Relaxed surfaces of Ge11Pb2Hf2O30 (P-31m)

Miller indices refer to the conventional cell with roughly a = 4.9 Å, c = 22.4 Å. A slab's termination, or an adsorbate's site, needn't be the most stable one. Unless it was free, the lattice is the bulk crystal's, which may come from another functional.

A (0001) slab (22 Ge, 4 Hf, 60 O and 4 Pb atoms), relaxed in r2SCAN+rVV10:
90
Lattice="4.8718 0 0 0 8.4381 0 0 0 37.2971" pbc="T T F"
O 1.701 0 8.387
O 4.023 1.442 8.354
O 1.531 2.679 8.446
O 4.121 4.219 8.416
O 1.531 5.759 8.446
O 4.023 6.996 8.354
Ge 0.014 0 9.032
Ge 0.001 2.91 9.306
Ge 0.001 5.528 9.306
Ge 2.438 1.5 9.353
Ge 2.438 6.938 9.353
O 3.307 0 10.315
O 0.776 1.294 10.391
O 0.776 7.145 10.391
O 3.357 2.624 10.512
O 3.357 5.815 10.512
O 0.64 4.219 10.569
Pb 2.464 4.219 11.695
Pb 4.87 0 12.002
O 1.852 0 13.081
O 3.964 1.57 13.102
O 1.541 2.661 13.066
O 4.189 4.219 13.095
O 1.541 5.777 13.066
O 3.964 6.868 13.102
Ge 0.01 2.832 14.115
Ge 0.01 5.606 14.115
Ge 2.43 1.427 14.153
Ge 2.43 7.011 14.153
O 3.172 0 15.164
O 0.843 1.47 15.151
O 3.295 2.747 15.172
O 0.742 4.219 15.156
O 3.295 5.691 15.172
O 0.843 6.968 15.151
Hf 4.866 0 16.397
Hf 2.444 4.219 16.393
O 1.715 0 17.616
O 4.014 1.484 17.618
O 1.577 2.732 17.614
O 4.154 4.219 17.616
O 1.577 5.706 17.614
O 4.014 6.954 17.618
Ge 2.434 1.407 18.648
Ge 0.002 2.813 18.649
Ge 0.002 5.626 18.649
Ge 2.434 7.032 18.648
O 3.153 0 19.681
O 0.858 1.487 19.683
O 3.293 2.735 19.679
O 0.721 4.219 19.681
O 3.293 5.704 19.679
O 0.858 6.951 19.683
Hf 4.864 0 20.904
Hf 2.442 4.219 20.9
O 1.694 0 22.141
O 4.013 1.472 22.126
O 1.593 2.749 22.146
O 4.135 4.219 22.134
O 1.593 5.689 22.146
O 4.013 6.966 22.126
Ge 0.006 2.792 23.144
Ge 0.006 5.646 23.144
Ge 2.426 1.387 23.182
Ge 2.426 7.051 23.182
O 3.118 0 24.202
O 0.895 1.558 24.231
O 3.343 2.649 24.196
O 0.584 4.219 24.217
O 3.343 5.79 24.196
O 0.895 6.88 24.231
Pb 2.438 4.219 25.295
Pb 4.843 0 25.602
O 1.796 0 26.728
O 3.951 1.596 26.785
O 3.951 6.843 26.785
O 1.659 2.926 26.906
O 1.659 5.513 26.906
O 4.001 4.219 26.982
Ge 4.87 2.719 27.944
Ge 4.87 5.719 27.944
Ge 2.435 1.309 27.991
Ge 2.435 7.129 27.991
Ge 2.422 4.219 28.265
O 3.186 0 28.881
O 0.905 1.54 28.851
O 3.284 2.777 28.944
O 0.734 4.219 28.91
O 3.284 5.661 28.944
O 0.905 6.898 28.851

A (0001) slab (11 Ge, 2 Hf, 30 O and 2 Pb atoms), relaxed in r2SCAN+rVV10 with the first 24 atoms held:
45
Lattice="4.8718 0 0 -2.4359 4.2191 0 0 0 36.0625" pbc="T T F"
Ge 2.436 1.406 12.632
Ge 0 2.813 12.632
O 3.058 0 13.683
O 0.907 1.571 13.683
O -1.529 2.648 13.683
Pb 0 0 14.917
O 1.776 0 16.191
O -0.888 1.538 16.191
O 1.548 2.681 16.191
Ge 2.436 1.406 17.23
Ge 0 2.813 17.23
O 3.166 0 18.258
O 0.853 1.477 18.258
O -1.583 2.742 18.258
Hf 0 0 19.485
O 1.715 0 20.708
O -0.857 1.485 20.708
O 1.578 2.734 20.708
Ge 2.436 1.406 21.74
Ge 0 2.813 21.74
O 3.157 0 22.772
O 0.857 1.485 22.772
O -1.578 2.734 22.772
Hf 0 0 23.995
O 1.76 0 7.54
O -0.88 1.524 7.54
O 1.556 2.695 7.54
Ge 2.436 1.406 8.475
Ge 0 2.813 8.475
O 3.269 0 9.555
O 0.801 1.388 9.555
O -1.635 2.831 9.555
Ge 0 0 10.555
O 1.62 0 11.651
O -0.81 1.403 11.651
O 1.626 2.816 11.651
O 1.689 0 25.237
O -0.844 1.462 25.237
O 1.592 2.757 25.237
Ge 2.436 1.406 26.26
Ge 0 2.813 26.26
O 3.03 0 27.329
O 0.921 1.595 27.329
O -1.515 2.624 27.329
Pb 0 0 28.55

A (10-15) slab (44 Ge, 8 Hf, 120 O and 8 Pb atoms), relaxed in r2SCAN+rVV10:
180
Lattice="4.8718 0 0 2.4359 30.6948 0 0 0 26.8426" pbc="T T F"
O 6.385 30.334 7.541
O 1.474 5.895 7.617
O 3.271 2.327 7.743
O 3.884 11.991 7.697
O 1.496 18.24 7.665
O 3.864 24.432 7.817
O 5.691 20.918 7.892
O 0.842 8.469 7.974
O 3.272 14.594 8.005
O 3.343 27.004 8.127
Ge 2.724 0.688 8.287
O 4.026 5.171 8.338
Ge 5.032 6.861 8.361
Ge 2.59 12.996 8.428
Ge 5.117 19.272 8.403
O 1.596 11.247 8.487
O 4.071 17.381 8.489
O 6.422 23.769 8.479
O 4.124 29.396 8.476
O 1.021 1.1 8.639
Ge 2.579 25.443 8.555
Pb 4.853 3.168 8.772
O 3.359 7.48 8.815
O 3.43 19.756 8.811
Hf 2.32 9.357 8.893
O 5.786 13.6 8.85
Hf 4.748 15.5 8.916
Pb 2.391 21.778 8.943
O 5.732 26.065 8.932
Ge 4.735 27.732 9.005
Ge 2.515 30.087 9.027
Ge 2.471 5.763 9.106
Ge 4.894 11.884 9.191
Ge 2.51 18.046 9.161
Ge 4.884 24.313 9.282
O 1.796 4.019 9.534
O 6.438 28.492 9.571
O 4.166 10.199 9.661
O 1.725 16.381 9.65
O 4.254 22.588 9.706
O 3.478 0.461 9.899
O 0.919 6.585 10.016
O 5.891 19.029 10.016
O 3.356 12.761 10.08
O 3.265 25.05 10.218
O 3.982 3.017 10.729
O 1.587 9.22 10.737
O 4.028 27.54 10.675
O 4.018 15.386 10.761
O 3.105 30.002 10.847
O 3.198 5.56 10.901
O 6.39 21.59 10.912
O 5.63 11.745 10.999
O 3.156 17.921 10.973
O 5.688 24.122 11.077
Ge 2.438 3.879 11.313
Ge 2.395 28.325 11.279
Ge 4.857 10.063 11.374
Ge 2.418 16.241 11.372
O 1.532 2.225 11.494
Ge 4.863 22.477 11.493
O 4.012 8.369 11.63
O 3.955 20.838 11.629
O 6.466 26.623 11.617
O 1.572 14.544 11.658
Pb 2.424 0.243 11.796
Hf 4.855 6.456 11.85
Hf 2.414 12.634 11.909
Pb 4.871 18.862 11.93
Ge 2.421 24.896 11.89
O 0.863 4.555 12.068
O 5.756 28.97 12.118
O 3.295 10.729 12.166
O 5.759 16.877 12.197
O 3.243 23.169 12.168
Ge 4.852 27.345 12.345
Ge 4.874 2.887 12.357
Ge 2.446 9.07 12.423
Ge 4.878 15.243 12.45
Ge 2.438 21.488 12.512
O 4.218 1.158 12.667
O 1.718 7.349 12.701
O 4.04 25.664 12.663
O 4.139 13.53 12.773
O 1.826 19.743 12.782
O 3.312 28.24 12.912
O 3.288 3.699 12.99
O 0.859 9.879 13.039
O 3.319 16.097 13.021
O 5.678 22.193 13.211
O 6.502 24.699 13.632
O 1.553 0.099 13.821
O 4.013 6.318 13.803
O 1.584 12.497 13.853
O 3.995 18.652 13.931
O 0.733 2.667 14.07
O 3.153 8.848 14.142
O 5.482 27.148 14.06
O 5.526 15.039 14.175
O 3.268 21.227 14.18
Ge 4.869 25.404 14.33
Ge 4.865 0.954 14.393
Ge 2.425 7.127 14.42
Ge 4.869 13.31 14.485
Ge 2.456 19.546 14.498
O 6.42 30.014 14.646
O 1.577 5.468 14.677
O 1.552 17.922 14.724
O 4.065 23.723 14.675
O 4.008 11.642 14.775
Hf 2.458 3.563 14.934
Pb 2.436 28.029 14.913
Hf 4.889 9.741 14.993
Pb 2.448 15.954 15.047
Ge 4.886 21.995 14.953
O 3.3 1.653 15.184
O 0.86 7.828 15.213
O 5.713 20.268 15.225
O 3.353 26.053 15.214
O 3.34 13.972 15.348
Ge 2.444 24.415 15.349
Ge 4.887 6.134 15.469
Ge 2.434 12.318 15.53
Ge 4.889 30.651 15.47
Ge 4.912 18.566 15.564
O 4.113 4.452 15.844
O 6.492 22.77 15.766
O 1.674 10.637 15.942
O 5.789 25.302 15.93
O 4.151 28.97 15.869
O 4.203 16.89 15.995
O 0.854 0.811 16.082
O 3.285 6.977 16.105
O 5.762 13.18 16.114
O 3.279 19.352 16.167
O 4.043 21.842 16.625
O 1.516 3.435 16.762
O 3.953 9.612 16.827
O 6.288 27.863 16.826
O 1.394 15.736 16.944
O 3.053 24.304 17.136
O 0.706 5.997 17.181
O 5.582 30.51 17.193
O 3.076 12.178 17.309
O 5.741 18.399 17.272
Ge 2.424 22.578 17.56
Ge 4.85 4.313 17.652
Ge 2.4 10.434 17.737
Ge 4.797 28.846 17.682
Ge 4.793 16.805 17.815
Ge 2.573 19.16 17.838
Hf 0.124 0.697 17.926
Hf 2.552 6.839 17.95
O 6.448 20.826 17.911
Pb 4.916 25.114 17.9
O 3.958 2.597 17.992
O 1.513 8.717 18.027
O 3.878 27.136 18.031
Pb 4.89 13.029 18.071
O 3.851 15.097 18.203
Ge 4.729 21.449 18.288
Ge 2.282 3.201 18.415
O 3.276 4.95 18.356
O 3.184 17.495 18.367
O 5.758 23.122 18.364
Ge 7.063 27.62 18.439
O 3.237 29.511 18.353
Ge 4.711 9.336 18.482
O 5.718 11.026 18.504
Ge 2.148 15.509 18.555
O 3.965 19.887 18.716
O 1.599 1.603 18.838
O 4.029 7.728 18.868
O 3.444 22.46 19.026
O 6.488 25.974 18.95
O 0.988 4.206 19.146
O 1.601 13.87 19.099
O 3.398 10.302 19.226
O 5.812 28.652 19.178
O 5.794 16.558 19.302

A (0001) slab (44 Ge, 8 Hf, 120 O and 8 Pb atoms), relaxed in r2SCAN+rVV10 with the first 94 atoms held:
180
Lattice="4.8718 0 0 0 8.4381 0 0 0 59.5941" pbc="T T F"
Ge 2.436 1.406 18.649
Ge 0 2.813 18.649
Ge 0 5.625 18.649
Ge 2.436 7.032 18.649
O 3.157 0 19.68
O 0.857 1.485 19.68
O 3.293 2.734 19.68
O 0.721 4.219 19.68
O 3.293 5.704 19.68
O 0.857 6.953 19.68
Hf 0 0 20.903
Hf 2.436 4.219 20.903
O 1.706 0 22.13
O 4.019 1.477 22.13
O 1.583 2.742 22.13
O 4.142 4.219 22.13
O 1.583 5.696 22.13
O 4.019 6.961 22.13
Ge 2.436 1.406 23.159
Ge 0 2.813 23.159
Ge 0 5.625 23.159
Ge 2.436 7.032 23.159
O 3.096 0 24.197
O 0.888 1.538 24.197
O 3.324 2.681 24.197
O 0.66 4.219 24.197
O 3.324 5.757 24.197
O 0.888 6.9 24.197
Pb 0 0 25.471
Pb 2.436 4.219 25.471
O 1.814 0 26.706
O 3.965 1.571 26.706
O 1.529 2.648 26.706
O 4.25 4.219 26.706
O 1.529 5.79 26.706
O 3.965 6.867 26.706
Ge 2.436 1.406 27.756
Ge 0 2.813 27.756
Ge 0 5.625 27.756
Ge 2.436 7.032 27.756
O 3.259 0 28.741
O 0.806 1.397 28.741
O 3.242 2.822 28.741
O 0.823 4.219 28.741
O 3.242 5.616 28.741
O 0.806 7.041 28.741
Ge 0 0 29.797
Ge 2.436 4.219 29.797
O 1.613 0 30.854
O 4.065 1.397 30.854
O 1.629 2.822 30.854
O 4.049 4.219 30.854
O 1.629 5.616 30.854
O 4.065 7.041 30.854
Ge 2.436 1.406 31.838
Ge 0 2.813 31.838
Ge 0 5.625 31.838
Ge 2.436 7.032 31.838
O 3.058 0 32.889
O 0.907 1.571 32.889
O 3.343 2.648 32.889
O 0.622 4.219 32.889
O 3.343 5.79 32.889
O 0.907 6.867 32.889
Pb 0 0 34.123
Pb 2.436 4.219 34.123
O 1.776 0 35.397
O 3.984 1.538 35.397
O 1.548 2.681 35.397
O 4.212 4.219 35.397
O 1.548 5.757 35.397
O 3.984 6.9 35.397
Ge 2.436 1.406 36.436
Ge 0 2.813 36.436
Ge 0 5.625 36.436
Ge 2.436 7.032 36.436
O 3.166 0 37.464
O 0.853 1.477 37.464
O 3.289 2.742 37.464
O 0.73 4.219 37.464
O 3.289 5.696 37.464
O 0.853 6.961 37.464
Hf 0 0 38.691
Hf 2.436 4.219 38.691
O 1.715 0 39.914
O 4.014 1.485 39.914
O 1.578 2.734 39.914
O 4.151 4.219 39.914
O 1.578 5.704 39.914
O 4.014 6.953 39.914
Ge 2.436 1.406 40.946
Ge 0 2.813 40.946
Ge 0 5.625 40.946
Ge 2.436 7.032 40.946
O 1.701 0 8.387
O 4.023 1.442 8.354
O 1.531 2.679 8.446
O 4.121 4.219 8.416
O 1.531 5.759 8.446
O 4.023 6.996 8.354
Ge 0.014 0 9.032
Ge 0.001 2.91 9.306
Ge 0.001 5.528 9.306
Ge 2.438 1.5 9.353
Ge 2.438 6.938 9.353
O 3.307 0 10.315
O 0.776 1.294 10.391
O 0.776 7.145 10.391
O 3.357 2.624 10.512
O 3.357 5.815 10.512
O 0.64 4.219 10.569
Pb 2.464 4.219 11.695
Pb 4.87 0 12.002
O 1.852 0 13.081
O 3.964 1.57 13.102
O 1.541 2.661 13.066
O 4.189 4.219 13.095
O 1.541 5.777 13.066
O 3.964 6.868 13.102
Ge 0.01 2.832 14.115
Ge 0.01 5.606 14.115
Ge 2.43 1.427 14.153
Ge 2.43 7.011 14.153
O 3.172 0 15.164
O 0.843 1.47 15.151
O 3.295 2.747 15.172
O 0.742 4.219 15.156
O 3.295 5.691 15.172
O 0.843 6.968 15.151
Hf 4.866 0 16.397
Hf 2.444 4.219 16.393
O 1.715 0 17.616
O 4.014 1.484 17.618
O 1.577 2.732 17.614
O 4.154 4.219 17.616
O 1.577 5.706 17.614
O 4.014 6.954 17.618
O 3.153 0 41.978
O 0.858 1.487 41.98
O 3.293 2.735 41.976
O 0.721 4.219 41.978
O 3.293 5.704 41.976
O 0.858 6.951 41.98
Hf 4.864 0 43.201
Hf 2.442 4.219 43.197
O 1.694 0 44.438
O 4.013 1.472 44.423
O 1.593 2.749 44.443
O 4.135 4.219 44.431
O 1.593 5.689 44.443
O 4.013 6.966 44.423
Ge 0.006 2.792 45.441
Ge 0.006 5.646 45.441
Ge 2.426 1.387 45.479
Ge 2.426 7.051 45.479
O 3.118 0 46.499
O 0.895 1.558 46.528
O 3.343 2.649 46.493
O 0.584 4.219 46.514
O 3.343 5.79 46.493
O 0.895 6.88 46.528
Pb 2.438 4.219 47.592
Pb 4.843 0 47.899
O 1.796 0 49.025
O 3.951 1.596 49.082
O 3.951 6.843 49.082
O 1.659 2.926 49.203
O 1.659 5.513 49.203
O 4.001 4.219 49.279
Ge 4.87 2.719 50.241
Ge 4.87 5.719 50.241
Ge 2.435 1.309 50.288
Ge 2.435 7.129 50.288
Ge 2.422 4.219 50.562
O 0.905 1.54 51.148
O 0.905 6.898 51.148
O 3.186 0 51.178
O 3.284 2.777 51.241
O 0.734 4.219 51.208
O 3.284 5.661 51.241

A (10-15) slab (66 Ge, 12 Hf, 180 O and 12 Pb atoms), relaxed in r2SCAN+rVV10 with the first 90 atoms held:
270
Lattice="4.8718 0 0 2.4359 30.6948 0 0 0 32.9721" pbc="T T F"
O 6.501 24.703 13.63
O 1.548 0.111 13.79
O 4.014 6.328 13.791
O 1.583 12.512 13.823
O 3.965 18.671 13.97
O 5.494 27.141 14.014
O 0.73 2.67 14.093
O 3.157 8.848 14.13
O 5.532 15.029 14.17
O 3.259 21.229 14.228
Ge 4.872 25.411 14.313
Ge 4.872 0.956 14.408
Ge 2.436 7.132 14.443
Ge 4.872 13.308 14.478
Ge 2.436 19.547 14.573
O 6.42 30.02 14.62
O 1.578 5.47 14.698
O 4.019 11.643 14.741
O 4.065 23.723 14.665
O 1.529 17.931 14.753
Hf 2.436 3.561 14.937
Pb 2.436 28.038 14.862
Hf 4.872 9.736 14.971
Pb 2.436 15.954 15.045
Ge 4.872 21.996 14.954
O 3.289 1.654 15.166
O 0.857 7.827 15.209
O 5.678 20.269 15.242
O 3.343 26.062 15.155
O 3.324 13.972 15.287
Ge 2.436 24.445 15.335
Ge 4.872 30.684 15.43
Ge 4.872 6.165 15.464
Ge 2.436 12.341 15.499
Ge 4.872 18.581 15.594
O 6.485 22.763 15.68
O 4.212 28.963 15.737
O 4.151 4.449 15.777
O 1.706 10.628 15.814
O 4.25 16.851 15.894
O 5.779 25.321 15.937
O 0.853 0.785 16.085
O 3.293 6.969 16.116
O 5.76 13.186 16.118
O 3.242 19.289 16.278
O 4.065 21.804 16.694
O 1.578 3.429 16.856
O 4.019 9.612 16.887
O 6.42 27.906 16.854
O 1.529 15.771 17.035
O 3.058 24.242 17.078
O 0.721 5.948 17.195
O 3.096 12.129 17.235
O 5.602 30.465 17.158
O 5.695 18.329 17.292
Ge 2.436 22.512 17.378
Ge 4.872 4.232 17.508
Ge 2.436 10.408 17.542
Ge 4.872 28.751 17.473
Ge 4.872 16.648 17.638
O 6.501 20.824 17.73
O 3.984 27.12 17.685
O 4.014 2.57 17.763
O 1.583 8.743 17.806
O 3.965 15.031 17.817
Pb 4.872 25.138 17.927
Hf 4.872 0.662 18.001
Hf 2.436 6.837 18.036
Ge 2.436 19.096 18.018
Pb 4.872 13.054 18.11
O 5.779 23.162 18.22
O 3.289 29.449 18.231
O 3.293 4.928 18.274
O 3.242 17.369 18.307
O 0.888 11.072 18.352
Ge 4.872 21.545 18.399
Ge 2.436 3.266 18.529
Ge 2.436 27.785 18.494
Ge 4.872 9.441 18.564
Ge 2.436 15.681 18.659
O 4.049 19.864 18.745
O 1.715 1.55 18.842
O 6.647 26.064 18.802
O 4.142 7.728 18.879
O 1.814 13.951 18.959
O 3.343 22.422 19.002
O 5.725 28.581 19.15
O 0.857 4.069 19.181
O 3.324 10.286 19.183
O 5.678 16.389 19.343
O 6.386 30.345 7.524
O 1.471 5.89 7.62
O 3.275 2.338 7.743
O 3.888 12.005 7.684
O 1.495 18.236 7.683
O 3.861 24.411 7.81
O 5.677 20.903 7.905
O 0.84 8.467 7.968
O 3.279 14.609 8.002
O 3.341 26.988 8.102
Ge 2.729 0.697 8.276
O 4.023 5.171 8.344
Ge 5.03 6.86 8.361
Ge 2.596 13.009 8.418
Ge 5.105 19.257 8.422
O 4.125 29.387 8.447
O 1.599 11.251 8.478
O 4.072 17.398 8.503
O 6.418 23.752 8.477
Ge 2.576 25.428 8.541
O 1.024 1.099 8.627
Pb 4.853 3.173 8.782
O 3.356 7.481 8.816
O 5.791 13.608 8.841
O 3.421 19.759 8.836
Hf 2.315 9.359 8.888
Hf 4.755 15.511 8.916
O 5.73 26.053 8.912
Pb 2.377 21.762 8.956
Ge 4.734 27.722 8.972
Ge 2.521 30.084 9.004
Ge 2.469 5.765 9.111
Ge 4.897 11.889 9.18
Ge 2.505 18.056 9.182
Ge 4.879 24.296 9.277
O 1.794 4.019 9.542
O 6.44 28.488 9.54
O 4.163 10.204 9.648
O 1.729 16.388 9.661
O 4.246 22.576 9.716
O 3.48 0.463 9.886
O 0.919 6.585 10.016
O 5.881 19.024 10.038
O 3.361 12.769 10.068
O 3.264 25.039 10.205
O 4.028 27.533 10.642
O 3.976 3.02 10.74
O 1.578 9.217 10.731
O 4.022 15.397 10.758
O 3.109 29.999 10.821
O 3.194 5.56 10.908
O 6.382 21.573 10.928
O 5.63 11.744 10.988
O 3.156 17.929 10.993
O 5.687 24.111 11.073
Ge 2.395 28.323 11.246
Ge 2.433 3.884 11.323
Ge 4.85 10.067 11.363
Ge 2.421 16.248 11.382
O 1.529 2.23 11.505
Ge 4.855 22.467 11.499
O 4.006 8.37 11.619
O 6.47 26.616 11.587
O 1.576 14.551 11.653
O 3.943 20.831 11.657
Pb 2.43 0.246 11.781
Hf 4.856 6.463 11.853
Hf 2.419 12.641 11.896
Ge 2.421 24.887 11.877
Pb 4.869 18.864 11.967
O 0.858 4.555 12.082
O 5.757 28.964 12.088
O 3.287 10.727 12.153
O 5.76 16.88 12.213
O 3.233 23.16 12.174
Ge 4.854 27.335 12.303
Ge 4.869 2.887 12.367
Ge 2.439 9.064 12.413
Ge 4.878 15.243 12.444
Ge 2.427 21.476 12.536
O 4.044 25.657 12.637
O 4.219 1.165 12.674
O 1.717 7.347 12.712
O 4.147 13.532 12.754
O 1.818 19.743 12.833
O 3.318 28.237 12.876
O 3.281 3.7 13.009
O 0.852 9.873 13.033
O 3.322 16.101 13.023
O 5.664 22.188 13.212
O 1.643 18.904 19.76
O 4.02 0.524 19.939
O 3.986 24.992 19.949
O 1.591 6.698 19.963
O 3.99 12.855 20.097
O 5.49 21.349 20.14
O 3.161 27.56 20.218
O 3.155 3.051 20.261
O 5.525 9.232 20.298
O 3.264 15.435 20.335
Ge 4.881 19.617 20.436
Ge 2.429 25.849 20.528
Ge 2.433 1.334 20.559
Ge 4.875 7.51 20.605
Ge 2.454 13.757 20.669
O 4.074 17.932 20.798
O 6.419 24.213 20.76
O 4.021 30.366 20.819
O 4.013 5.843 20.89
O 1.551 12.128 20.884
Pb 2.438 22.229 21.006
Hf 4.887 3.934 21.119
Ge 4.887 16.205 21.096
Hf 4.889 28.451 21.076
Pb 2.442 10.151 21.191
O 3.364 20.261 21.315
O 5.732 26.541 21.319
O 0.866 2.028 21.353
O 5.71 14.476 21.385
O 3.342 8.167 21.467
Ge 2.452 18.625 21.473
Ge 4.893 0.331 21.609
Ge 2.439 6.514 21.649
Ge 4.886 24.845 21.59
Ge 4.912 12.769 21.726
O 1.62 16.981 21.899
O 5.797 19.519 22.044
O 4.152 23.163 21.979
O 6.549 29.348 21.984
O 1.678 4.837 22.064
O 3.293 1.181 22.241
O 0.896 7.378 22.232
O 4.198 11.094 22.151
O 3.285 25.696 22.215
O 3.28 13.56 22.33
O 4.044 16.054 22.767
O 6.299 22.068 22.934
O 3.946 28.323 22.905
O 3.953 3.812 22.957
O 1.392 9.935 23.086
O 0.709 0.194 23.324
O 3.061 18.517 23.256
O 5.578 24.705 23.311
O 3.078 6.378 23.43
O 5.74 12.604 23.432
Ge 2.429 16.796 23.695
Ge 4.802 23.037 23.79
Ge 2.411 29.203 23.792
Ge 2.403 4.633 23.861
Ge 4.786 11.008 23.969
Ge 2.573 13.371 24
Pb 4.93 19.331 24.016
Hf 2.557 1.038 24.085
O 1.577 15.04 24.06
O 3.887 21.333 24.136
Hf 2.552 25.581 24.056
O 6.388 27.484 24.131
O 1.515 2.917 24.157
Pb 4.891 7.224 24.19
O 3.848 9.298 24.345
Ge 4.731 15.665 24.432
O 3.183 11.706 24.525
O 5.761 17.34 24.495
Ge 2.203 21.836 24.55
O 3.236 23.694 24.47
O 5.709 29.842 24.494
Ge 4.714 3.538 24.611
O 0.849 5.227 24.628
Ge 4.712 28.083 24.554
Ge 2.143 9.7 24.696
O 3.967 14.105 24.871
O 4.032 1.931 25.004
O 4.028 26.483 24.97
O 1.63 20.189 25.067
O 1.596 8.06 25.229
O 3.447 16.682 25.162
O 5.812 22.857 25.289
O 3.42 29.087 25.288
O 3.401 4.507 25.352
O 0.922 10.748 25.448
